Relaxed crystal structures

Na2Si3O7 (P21/c), relaxed in r2SCAN+rVV10:
{"group": "P2_1/c", "cell": {"a": 7.187, "b": 10.516, "c": 9.765, "beta": 120.45}, "sites": [["Na", "4e", 0.2139, 0.1992, 0.1178], ["Na", "4e", 0.2487, 0.564, 0.0733], ["Si", "4e", 0.1625, 0.0665, 0.8139], ["Si", "4e", 0.2814, 0.6033, 0.7273], ["Si", "4e", 0.3805, 0.6858, 0.4763], ["O", "4e", 0.0162, 0.5982, 0.6339], ["O", "4e", 0.0983, 0.1057, 0.6402], ["O", "4e", 0.2142, 0.5871, 0.3435], ["O", "4e", 0.329, 0.7061, 0.6191], ["O", "4e", 0.3558, 0.6767, 0.896], ["O", "4e", 0.3723, 0.1429, 0.9531], ["O", "4e", 0.3952, 0.0279, 0.2518]]}

Na2Ti3O7 (P21/m), relaxed in r2SCAN+rVV10:
{"group": "P2_1/m", "cell": {"a": 9.102, "b": 3.778, "c": 8.511, "beta": 101.78}, "sites": [["Na", "2e", 0.5841, 0.25, 0.682], ["Na", "2e", 0.1587, 0.25, 0.4983], ["Ti", "2e", 0.2803, 0.25, 0.0305], ["Ti", "2e", 0.6771, 0.25, 0.2509], ["Ti", "2e", 0.9856, 0.25, 0.148], ["O", "2e", 0.189, 0.25, 0.2197], ["O", "2e", 0.4638, 0.25, 0.1485], ["O", "2e", 0.6527, 0.25, 0.4462], ["O", "2e", 0.9097, 0.25, 0.3274], ["O", "2e", 0.7538, 0.25, 1.0157], ["O", "2e", 0.3161, 0.25, 0.8018], ["O", "2e", 0.0431, 0.25, 0.9145]]}

K2Ti3O7 (P21/m), relaxed in r2SCAN+rVV10:
{"group": "P2_1/m", "cell": {"a": 9.164, "b": 3.826, "c": 9.211, "beta": 101.33}, "sites": [["K", "2e", 0.5923, 0.25, 0.6792], ["K", "2e", 0.1579, 0.25, 0.5035], ["Ti", "2e", 0.2799, 0.25, 0.0257], ["Ti", "2e", 0.673, 0.25, 0.2271], ["Ti", "2e", 0.9842, 0.25, 0.1354], ["O", "2e", 0.1859, 0.25, 0.2027], ["O", "2e", 0.4635, 0.25, 0.1282], ["O", "2e", 0.64, 0.25, 0.4064], ["O", "2e", 0.903, 0.25, 0.2987], ["O", "2e", 0.7546, 0.25, 0.0136], ["O", "2e", 0.3175, 0.25, 0.8178], ["O", "2e", 0.0429, 0.25, 0.9207]]}

Cs2Ti3O7 (P-421m), relaxed in r2SCAN+rVV10:
{"group": "P-42_1m", "cell": {"a": 8.505, "c": 6.422}, "sites": [["Cs", "4e", 0.3417, 0.1583, 0.5094], ["Ti", "2a", 0, 0, 0], ["Ti", "4e", 0.1447, 0.3553, 0.9614], ["O", "2c", 0.5, 0, 0.1325], ["O", "4e", 0.1509, 0.3491, 0.225], ["O", "8f", 0.0826, 0.1609, 0.8469]]}

Cs2Ti3O7 (P-421m), relaxed in r2SCAN:
{"group": "P-42_1m", "cell": {"a": 8.54, "c": 6.492}, "sites": [["Cs", "4e", 0.3406, 0.1594, 0.5096], ["Ti", "2a", 0, 0, 0], ["Ti", "4e", 0.1443, 0.3557, 0.9619], ["O", "2c", 0.5, 0, 0.132], ["O", "4e", 0.15, 0.35, 0.2227], ["O", "8f", 0.0824, 0.1613, 0.8499]]}

K2Zr3O7 (P21/m), relaxed in r2SCAN+rVV10:
{"group": "P2_1/m", "cell": {"a": 9.847, "b": 4.036, "c": 9.733, "beta": 101.94}, "sites": [["K", "2e", 0.5819, 0.25, 0.6674], ["K", "2e", 0.1581, 0.25, 0.4966], ["Zr", "2e", 0.2834, 0.25, 0.0314], ["Zr", "2e", 0.6776, 0.25, 0.239], ["Zr", "2e", 0.9841, 0.25, 0.1401], ["O", "2e", 0.1896, 0.25, 0.2057], ["O", "2e", 0.4683, 0.25, 0.1448], ["O", "2e", 0.6505, 0.25, 0.4263], ["O", "2e", 0.9053, 0.25, 0.309], ["O", "2e", 0.7581, 0.25, 0.0202], ["O", "2e", 0.3142, 0.25, 0.8179], ["O", "2e", 0.0453, 0.25, 0.9247]]}

Cs2Ti3O7 (C2/c), relaxed in r2SCAN+rVV10:
{"group": "C2/c", "cell": {"a": 9.019, "b": 12.253, "c": 8.986, "beta": 110.72}, "sites": [["Cs", "8f", 0.2175, 0.0444, 0.9716], ["Ti", "4e", 0, 0.256, 0.25], ["Ti", "8f", 0.1174, 0.282, 0.6329], ["O", "4e", 0, 0.3345, 0.75], ["O", "8f", 0.3277, 0.3295, 0.727], ["O", "8f", 0.113, 0.1439, 0.6262], ["O", "8f", 0.0331, 0.3394, 0.4266]]}

Cs2Ti3O7 (P21/c), relaxed in r2SCAN+rVV10:
{"group": "P2_1/c", "cell": {"a": 7.821, "b": 12.14, "c": 11.448, "beta": 117.44}, "sites": [["Cs", "4e", 0.181, 0.1752, 0.1466], ["Cs", "4e", 0.2762, 0.5113, 0.0321], ["Ti", "4e", 0.1704, 0.0581, 0.8322], ["Ti", "4e", 0.2868, 0.6348, 0.6953], ["Ti", "4e", 0.3935, 0.695, 0.466], ["O", "4e", 0.0401, 0.5803, 0.6378], ["O", "4e", 0.0981, 0.0919, 0.6722], ["O", "4e", 0.2308, 0.5922, 0.3578], ["O", "4e", 0.3006, 0.7396, 0.5787], ["O", "4e", 0.3915, 0.6848, 0.8702], ["O", "4e", 0.3545, 0.1582, 0.9438], ["O", "4e", 0.4229, -0.0268, 0.1947]]}

Cs2Zr3O7 (P-1), relaxed in r2SCAN+rVV10:
{"group": "P-1", "cell": {"a": 8.586, "b": 8.56, "c": 8.128, "alpha": 73.35, "beta": 120.03, "gamma": 119.96}, "sites": [["Cs", "2i", 0.1923, -0.0162, 0.4382], ["Cs", "2i", 0.3102, 0.5548, 0.4909], ["Zr", "2i", 0.2777, 0.858, -0.0009], ["Zr", "2i", 0.1408, 0.4173, -0.0022], ["Zr", "2i", 0.4175, 0.2758, -0.0039], ["O", "2i", 0.2934, 0.2674, 0.1611], ["O", "2i", 0.7971, 0.9375, 0.165], ["O", "2i", 0.1301, 0.7742, 0.1626], ["O", "2i", 0.3945, 0.6587, 0.1384], ["O", "2i", 0.5378, 0.0881, 0.1488], ["O", "2i", 0.6912, 0.522, 0.1485], ["O", "2i", 0.9732, 0.3697, 0.1495]]}

Cs2Zr3O7 (P-421m), relaxed in r2SCAN+rVV10:
{"group": "P-42_1m", "cell": {"a": 9.225, "c": 6.331}, "sites": [["Cs", "4e", 0.3462, 0.1538, 0.5133], ["Zr", "2a", 0, 0, 0], ["Zr", "4e", 0.1456, 0.3544, 0.9578], ["O", "2c", 0.5, 0, 0.1358], ["O", "4e", 0.1541, 0.3459, 0.25], ["O", "8f", 0.0859, 0.1606, 0.8373]]}

Li2Si3O7 (Aem2), relaxed in r2SCAN+rVV10:
{"group": "Aem2", "cell": {"a": 5.966, "b": 19.642, "c": 4.813}, "sites": [["Li", "8d", 0.3532, 0.0425, 0.016], ["Si", "8d", 0.1473, 0.1041, 0.5178], ["Si", "4c", 0.3499, 0.25, 0.4887], ["O", "8d", 0.2039, 0.1838, 0.5634], ["O", "8d", 0.3379, 0.0539, 0.6177], ["O", "8d", 0.0905, 0.0909, 0.1866], ["O", "4c", 0.5826, 0.25, 0.6634]]}

K2Ti3O7 (Aem2), relaxed in r2SCAN+rVV10:
{"group": "Aem2", "cell": {"a": 7.338, "b": 22.702, "c": 5.912}, "sites": [["K", "8d", 0.3162, 0.0558, 0.04], ["Ti", "8d", 0.1414, 0.1084, 0.5397], ["Ti", "4c", 0.3601, 0.25, 0.5128], ["O", "8d", 0.2219, 0.185, 0.5388], ["O", "8d", 0.3249, 0.061, 0.5392], ["O", "8d", -0.0004, 0.0917, 0.2901], ["O", "4c", 0.529, 0.25, 0.7374]]}

Sr3Zr2O7 (Cmc21), relaxed in r2SCAN+rVV10:
{"group": "Cmc2_1", "cell": {"a": 20.88, "b": 5.81, "c": 5.805}, "sites": [["Sr", "4a", 0, 0.7467, 0.03], ["Sr", "8b", 0.1888, 0.7397, 0.9741], ["Zr", "8b", 0.099, 0.2487, 0.001], ["O", "4a", 0, 0.1803, 0.9856], ["O", "8b", 0.0846, 0.4638, 0.2886], ["O", "8b", 0.111, 0.0379, 0.7139], ["O", "8b", 0.1972, 0.3119, 0.0213]]}
